Relaxed structures: I4/m Ga2Te5(100) on I-42d CuInSe2(101)

2 cells of Ga2Te5(100) on 3 of CuInSe2(101), with [001] along [11-1]; the film is strained by +3.5% and −1.1% in the plane and −0.7% along its normal. The learned potential PET-MAD placed the film on the substrate, for up to three pairs of terminations. DFT then relaxed up to 6 Å on each side of the interface, with the rest of the substrate held and the rest of the film rigid, and the same atoms of each slab alone.

The interface (30 Cu, 24 Ga, 30 In, 60 Se and 60 Te atoms), relaxed in r2SCAN+rVV10:
204
Lattice="-2.893 6.4874 0 -14.4651 -6.4874 0 0 0 64" pbc="T T F"
Se -12.857 -4.429 7.392
Se -9.964 2.059 7.392
Se -4.178 2.059 7.392
Cu -14.464 -5.808 8.166
Cu -11.571 0.68 8.166
Cu -5.785 0.68 8.166
Cu -14.17 -3.112 8.76
Cu -8.384 -3.112 8.76
Cu -5.491 3.376 8.76
Se -13.161 -0.758 8.94
Se -7.375 -0.758 8.94
Se -4.482 5.729 8.94
In -11.69 -5.101 9.584
In -8.797 1.387 9.584
In -3.011 1.387 9.584
Se -15.82 -3.203 10.398
Se -10.034 -3.203 10.398
Se -7.141 3.284 10.398
In -11.594 -1.179 10.988
In -5.808 -1.179 10.988
In -2.915 5.309 10.988
Se -13.01 -5.686 11.79
Se -10.117 0.802 11.79
Se -4.331 0.802 11.79
Cu -14.465 -3.834 12.282
Cu -8.679 -3.834 12.282
Cu -5.786 2.654 12.282
Se -13.193 -1.889 12.929
Se -7.407 -1.889 12.929
Se -4.514 4.598 12.929
Cu -14.465 0.055 13.576
Cu -8.679 0.055 13.576
Cu -2.893 0.055 13.576
Se -13.019 1.922 14.068
Se -7.233 1.922 14.068
Se -1.447 1.921 14.068
In -11.572 -2.544 14.871
In -5.786 -2.544 14.871
In -2.893 3.944 14.871
Se -15.737 -0.599 15.519
Se -9.951 -0.599 15.519
Se -4.165 -0.599 15.519
In -14.465 -5.142 16.166
In -11.572 1.345 16.166
In -5.786 1.345 16.166
Se -13.019 -3.12 16.97
Se -7.233 -3.12 16.97
Se -4.34 3.368 16.97
Cu -14.465 -1.253 17.461
Cu -8.679 -1.253 17.461
Cu -2.893 -1.253 17.461
Se -13.193 0.691 18.108
Se -7.407 0.691 18.108
Se -1.621 0.691 18.108
Cu -11.572 -3.852 18.755
Cu -8.679 2.635 18.755
Cu -2.893 2.635 18.755
Se -15.912 -1.986 19.246
Se -10.126 -1.986 19.246
Se -7.233 4.502 19.246
In -14.465 -6.451 20.05
In -11.572 0.037 20.05
In -5.786 0.037 20.05
Se -12.844 -4.506 20.698
Se -9.951 1.981 20.698
Se -4.165 1.981 20.698
In -14.465 -2.562 21.345
In -8.679 -2.562 21.345
In -5.786 3.926 21.345
Se -13.019 -0.54 22.149
Se -7.233 -0.54 22.149
Se -1.447 -0.54 22.149
Cu -11.572 -5.16 22.64
Cu -8.679 1.327 22.64
Cu -2.893 1.327 22.64
Se -10.3 -3.216 23.287
Se -7.407 3.271 23.287
Se -1.621 3.271 23.287
Cu -11.572 -1.272 23.934
Cu -5.786 -1.272 23.934
Cu -2.893 5.216 23.934
Se -15.912 0.595 24.425
Se -10.126 0.595 24.425
Se -4.34 0.595 24.425
In -14.465 -3.87 25.229
In -8.679 -3.87 25.229
In -5.786 2.617 25.229
Se -12.844 -1.926 25.876
Se -7.058 -1.926 25.876
Se -4.165 4.561 25.876
In -14.465 0.018 26.524
In -8.679 0.018 26.524
In -2.893 0.018 26.524
Se -10.082 -4.477 27.327
Se -1.442 2.024 27.337
Se -7.239 2.058 27.312
Cu -11.54 -2.618 27.778
Cu -5.794 -2.568 27.832
Cu -2.864 3.905 27.803
Se -16.108 -0.604 28.442
Se -10.29 -0.688 28.475
Se -4.517 -0.625 28.465
Cu -11.528 1.286 29.126
Cu -5.764 1.351 29.076
Cu -14.626 -5.259 29.255
Se -13.077 -3.382 29.469
Se -10.08 3.142 29.633
Se -4.33 3.233 29.581
In -14.286 -1.181 30.218
In -8.702 -1.378 30.461
In -2.949 -1.264 30.454
Se -7.052 0.555 30.923
Se -12.746 0.674 31.083
Se -1.386 0.682 31.243
In -11.519 -3.899 31.448
In -2.693 2.936 31.581
In -8.601 2.458 31.687
Se -15.519 -1.715 32.357
Se -10.168 -2.022 32.552
Se -6.819 4.114 32.569
Te -13.645 -4.662 33.79
Te -10.403 1.357 33.763
Te -6.53 -0.91 33.955
Te -3.722 3.43 34.256
Ga -2.644 5.897 34.879
Ga -8.546 0.134 35.243
Ga -1.29 2.827 35.211
Ga -7.02 -3.087 35.342
Te -11.362 -3.414 35.421
Te -4.084 -0.207 35.512
Te -15.055 -1.383 36.41
Te -7.828 2.299 36.643
Te -1.431 0.643 36.714
Te -9.013 -2.052 36.778
Te -11.511 0.483 37.751
Te -4.238 3.711 37.818
Te -12.608 -3.948 37.885
Te -5.388 -0.658 37.924
Te -16.298 -1.691 39.237
Ga -11.945 -1.688 39.241
Te -9.066 1.553 39.237
Ga -4.712 1.556 39.241
Ga -13.41 1.552 39.255
Ga -6.178 4.796 39.255
Te -9.877 -2.713 40.577
Te -2.644 0.531 40.577
Te -13.878 -0.619 40.726
Te -6.645 2.625 40.726
Te -13.648 -4.385 41.746
Te -6.416 -1.141 41.746
Te -10.408 0.955 41.896
Te -3.175 4.198 41.896
Ga -15.58 -3.314 43.236
Te -11.235 -3.313 43.219
Ga -17.008 -0.066 43.223
Ga -8.348 -0.07 43.236
Te -4.003 -0.069 43.219
Ga -9.775 3.178 43.223
Te -14.94 -1.091 44.558
Te -7.707 2.153 44.558
Te -8.815 -2.24 44.707
Te -1.582 1.003 44.707
Te -11.478 0.481 45.727
Te -4.246 3.725 45.727
Te -12.578 -3.911 45.877
Te -5.345 -0.667 45.877
Te -16.298 -1.691 47.2
Ga -11.945 -1.688 47.204
Ga -13.41 1.552 47.218
Te -9.066 1.553 47.2
Ga -4.712 1.556 47.204
Ga -6.178 4.796 47.218
Te -9.877 -2.713 48.539
Te -2.644 0.531 48.539
Te -13.878 -0.619 48.688
Te -6.645 2.625 48.688
Te -13.648 -4.385 49.709
Te -6.416 -1.141 49.709
Te -10.408 0.955 49.859
Te -3.175 4.198 49.859
Ga -15.58 -3.314 51.199
Te -11.235 -3.313 51.181
Ga -17.008 -0.066 51.186
Ga -8.348 -0.07 51.199
Te -4.003 -0.069 51.181
Ga -9.775 3.178 51.186
Te -14.877 -1.063 52.507
Te -7.645 2.18 52.507
Te -8.786 -2.222 52.672
Te -1.553 1.022 52.672
Te -11.415 0.501 53.621
Te -4.183 3.744 53.621
Te -12.485 -3.866 53.846
Te -5.253 -0.622 53.846
Te -16.126 -1.613 54.924
Te -8.893 1.631 54.924
Ga -11.768 -1.655 55.204
Ga -4.536 1.589 55.204
Ga -13.252 1.687 55.202
Ga -6.019 4.931 55.202
Te -13.794 -0.554 56.528
Te -6.561 2.69 56.528
Te -9.844 -2.684 56.591
Te -2.612 0.56 56.591

The strained slab of I4/m Ga2Te5(100) alone (24 Ga and 60 Te atoms), relaxed in r2SCAN+rVV10:
84
Lattice="-2.893 6.4874 0 -14.4651 -6.4874 0 0 0 35.84" pbc="T T F"
Te -10.409 0.94 6.545
Te -3.178 4.185 6.545
Te -13.667 -4.418 6.595
Te -6.434 -1.176 6.595
Ga -15.709 -3.325 7.922
Ga -17.112 -0.179 7.922
Ga -8.474 -0.081 7.923
Ga -9.875 3.062 7.922
Te -11.358 -3.385 8.209
Te -4.126 -0.141 8.209
Te -14.992 -1.118 9.282
Te -7.755 2.125 9.284
Te -8.823 -2.242 9.498
Te -1.594 1.002 9.499
Te -11.452 0.478 10.47
Te -4.22 3.722 10.47
Te -12.589 -3.925 10.627
Te -5.357 -0.681 10.627
Te -16.252 -1.681 11.942
Ga -11.899 -1.678 11.946
Te -9.02 1.563 11.942
Ga -4.666 1.566 11.946
Ga -13.365 1.562 11.959
Ga -6.132 4.806 11.959
Te -9.831 -2.703 13.281
Te -2.599 0.541 13.281
Te -13.832 -0.609 13.43
Te -6.6 2.635 13.43
Te -13.602 -4.375 14.45
Te -6.37 -1.131 14.45
Te -10.362 0.964 14.6
Te -3.13 4.208 14.6
Ga -15.534 -3.304 15.941
Te -11.19 -3.303 15.923
Ga -16.962 -0.056 15.927
Ga -8.302 -0.06 15.941
Te -3.957 -0.059 15.923
Ga -9.729 3.188 15.927
Te -14.894 -1.081 17.262
Te -7.661 2.163 17.262
Te -8.769 -2.231 17.411
Te -1.537 1.013 17.411
Te -11.433 0.491 18.432
Te -4.2 3.734 18.432
Te -12.532 -3.901 18.582
Te -5.299 -0.657 18.582
Te -16.252 -1.681 19.904
Ga -11.899 -1.678 19.909
Ga -13.365 1.562 19.922
Te -9.02 1.563 19.904
Ga -4.666 1.566 19.909
Ga -6.132 4.806 19.922
Te -9.831 -2.703 21.244
Te -2.599 0.541 21.244
Te -13.832 -0.609 21.393
Te -6.6 2.635 21.393
Te -13.602 -4.375 22.413
Te -6.37 -1.131 22.413
Te -10.362 0.964 22.563
Te -3.13 4.208 22.563
Ga -15.534 -3.304 23.904
Te -11.19 -3.303 23.886
Ga -16.962 -0.056 23.89
Ga -8.302 -0.06 23.904
Te -3.957 -0.059 23.886
Ga -9.729 3.188 23.89
Te -14.832 -1.054 25.212
Te -7.599 2.19 25.212
Te -8.74 -2.212 25.377
Te -1.508 1.032 25.377
Te -11.369 0.511 26.325
Te -4.137 3.754 26.325
Te -12.44 -3.856 26.551
Te -5.207 -0.612 26.551
Te -16.08 -1.603 27.629
Te -8.848 1.64 27.629
Ga -11.723 -1.645 27.908
Ga -4.49 1.599 27.908
Ga -13.206 1.697 27.906
Ga -5.974 4.941 27.906
Te -13.748 -0.544 29.232
Te -6.515 2.7 29.232
Te -9.798 -2.674 29.295
Te -2.566 0.57 29.295

The interface (30 Cu, 24 Ga, 30 In, 60 Se and 60 Te atoms), relaxed in r2SCAN+rVV10:
204
Lattice="-2.893 6.4874 0 -14.4651 -6.4874 0 0 0 64" pbc="T T F"
Se -13.08 -0.687 7.276
Se -7.294 -0.687 7.276
Se -4.401 5.8 7.276
Se -15.65 -3.128 8.444
Se -9.864 -3.128 8.444
Se -6.971 3.359 8.444
In -14.028 1.174 8.652
In -8.242 1.174 8.652
In -2.456 1.174 8.652
In -11.549 -1.331 9.218
In -5.763 -1.331 9.218
In -2.87 5.156 9.218
Se -13.145 -5.708 10.179
Se -10.252 0.78 10.179
Se -4.466 0.78 10.179
Cu -14.609 -3.773 10.501
Cu -8.823 -3.773 10.501
Cu -5.93 2.715 10.501
Se -13.173 -1.92 11.213
Se -7.387 -1.92 11.213
Se -4.494 4.567 11.213
Cu -14.447 0.029 11.842
Cu -8.661 0.029 11.842
Cu -2.875 0.029 11.842
Se -13.031 1.921 12.37
Se -7.245 1.921 12.37
Se -1.458 1.921 12.37
In -11.572 -2.544 13.165
In -5.786 -2.544 13.165
In -2.893 3.944 13.165
Se -15.737 -0.599 13.812
Se -9.951 -0.599 13.812
Se -4.165 -0.599 13.812
In -14.465 -5.142 14.459
In -11.572 1.345 14.459
In -5.786 1.345 14.459
Se -13.019 -3.12 15.263
Se -7.233 -3.12 15.263
Se -4.34 3.368 15.263
Cu -14.465 -1.253 15.754
Cu -8.679 -1.253 15.754
Cu -2.893 -1.253 15.754
Se -13.193 0.691 16.401
Se -7.407 0.691 16.401
Se -1.621 0.691 16.401
Cu -11.572 -3.852 17.049
Cu -8.679 2.635 17.049
Cu -2.893 2.635 17.049
Se -15.912 -1.986 17.54
Se -10.126 -1.986 17.54
Se -7.233 4.502 17.54
In -14.465 -6.451 18.343
In -11.572 0.037 18.343
In -5.786 0.037 18.343
Se -12.844 -4.506 18.991
Se -9.951 1.981 18.991
Se -4.165 1.981 18.991
In -14.465 -2.562 19.638
In -8.679 -2.562 19.638
In -5.786 3.926 19.638
Se -13.019 -0.54 20.442
Se -7.233 -0.54 20.442
Se -1.447 -0.54 20.442
Cu -11.572 -5.16 20.933
Cu -8.679 1.327 20.933
Cu -2.893 1.327 20.933
Se -10.3 -3.216 21.58
Se -7.407 3.271 21.58
Se -1.621 3.271 21.58
Cu -11.572 -1.272 22.227
Cu -5.786 -1.272 22.227
Cu -2.893 5.216 22.227
Se -15.912 0.595 22.718
Se -10.126 0.595 22.718
Se -4.34 0.595 22.718
In -14.465 -3.87 23.522
In -8.679 -3.87 23.522
In -5.786 2.617 23.522
Se -12.844 -1.926 24.17
Se -7.058 -1.926 24.17
Se -4.165 4.561 24.17
In -14.465 0.018 24.817
In -8.679 0.018 24.817
In -2.893 0.018 24.817
Se -10.126 -4.447 25.621
Se -7.233 2.041 25.621
Se -1.447 2.041 25.621
Cu -11.572 -2.58 26.112
Cu -5.786 -2.58 26.112
Cu -2.893 3.907 26.112
Se -16.086 -0.636 26.759
Se -10.3 -0.636 26.759
Se -4.514 -0.636 26.759
Cu -14.435 -5.153 27.388
Cu -5.78 1.307 27.377
Cu -11.624 1.264 27.452
Se -13.03 -3.275 27.918
Se -10.156 3.137 27.864
Se -4.307 3.123 27.883
In -5.699 5.186 28.606
In -8.747 -1.388 28.708
In -14.476 -1.254 28.757
Se -7.142 0.596 29.222
Se -1.291 0.714 29.317
Se -12.849 0.71 29.468
In -8.726 2.539 29.956
In -11.649 -3.856 30.067
In -3.028 2.558 30.098
Se -4.32 -1.911 30.61
Se -16.048 -1.812 30.813
Se -10.316 -1.71 30.764
Cu -5.484 0.145 30.75
Cu -14.159 -5.987 30.996
Cu -11.776 0.894 31.62
Cu -8.63 -2.925 31.775
Cu -14.73 -3.403 31.884
Cu -5.626 3.514 31.911
Se -4.343 1.616 32.104
Se -9.81 2.088 32.2
Se -12.801 -4.589 32.254
Te -8.541 -1.224 33.961
Te -12.799 0.675 34.007
Te -1.581 2.287 34.068
Te -5.69 4.364 34.277
Ga -9.21 -3.52 35.234
Ga -10.664 -0.191 35.292
Te -13.644 -3.343 35.546
Ga -2.055 0.055 35.482
Ga -3.597 3.358 35.451
Te -6.32 -0.099 35.623
Te -10.003 2.06 36.624
Te -2.774 5.565 36.708
Te -10.978 -2.326 36.858
Te -3.879 1.219 37.04
Te -13.683 0.554 37.901
Te -6.467 3.807 37.917
Te -14.816 -3.817 38.032
Te -7.583 -0.605 38.033
Ga -12.715 -4.844 39.385
Ga -14.142 -1.596 39.372
Ga -5.482 -1.6 39.385
Te -11.263 1.644 39.368
Ga -6.91 1.648 39.372
Te -4.03 4.888 39.368
Te -12.074 -2.621 40.707
Te -4.842 0.622 40.707
Te -16.075 -0.527 40.856
Te -8.843 2.716 40.856
Te -8.613 -1.05 41.876
Te -1.38 2.194 41.876
Te -12.605 1.046 42.026
Te -5.373 4.29 42.026
Te -13.433 -3.221 43.349
Te -6.2 0.022 43.349
Ga -9.079 -3.218 43.353
Ga -10.545 0.021 43.367
Ga -1.847 0.026 43.353
Ga -3.312 3.265 43.367
Te -9.904 2.244 44.688
Te -2.672 5.488 44.688
Te -11.012 -2.149 44.837
Te -3.78 1.095 44.837
Te -13.676 0.572 45.858
Te -6.443 3.816 45.858
Te -14.775 -3.82 46.008
Te -7.542 -0.576 46.008
Ga -12.715 -4.844 47.348
Ga -14.142 -1.596 47.335
Ga -5.482 -1.6 47.348
Te -11.263 1.644 47.331
Ga -6.91 1.648 47.335
Te -4.03 4.888 47.331
Te -12.074 -2.621 48.67
Te -4.842 0.622 48.67
Te -16.075 -0.527 48.819
Te -8.843 2.716 48.819
Te -8.613 -1.05 49.839
Te -1.38 2.194 49.839
Te -12.605 1.046 49.989
Te -5.373 4.29 49.989
Te -13.433 -3.221 51.312
Ga -9.079 -3.218 51.316
Ga -10.545 0.021 51.33
Te -6.2 0.022 51.312
Ga -1.847 0.026 51.316
Ga -3.312 3.265 51.33
Te -9.842 2.272 52.638
Te -2.609 5.515 52.638
Te -10.983 -2.131 52.803
Te -3.751 1.113 52.803
Te -13.612 0.592 53.751
Te -6.38 3.836 53.751
Te -14.683 -3.774 53.977
Te -7.45 -0.531 53.977
Te -11.091 1.722 55.055
Te -3.858 4.966 55.055
Ga -12.556 -4.709 55.332
Ga -13.966 -1.563 55.334
Ga -5.324 -1.465 55.332
Ga -6.733 1.681 55.334
Te -12.042 -2.592 56.721
Te -15.991 -0.463 56.658
Te -4.809 0.651 56.721
Te -8.758 2.781 56.658
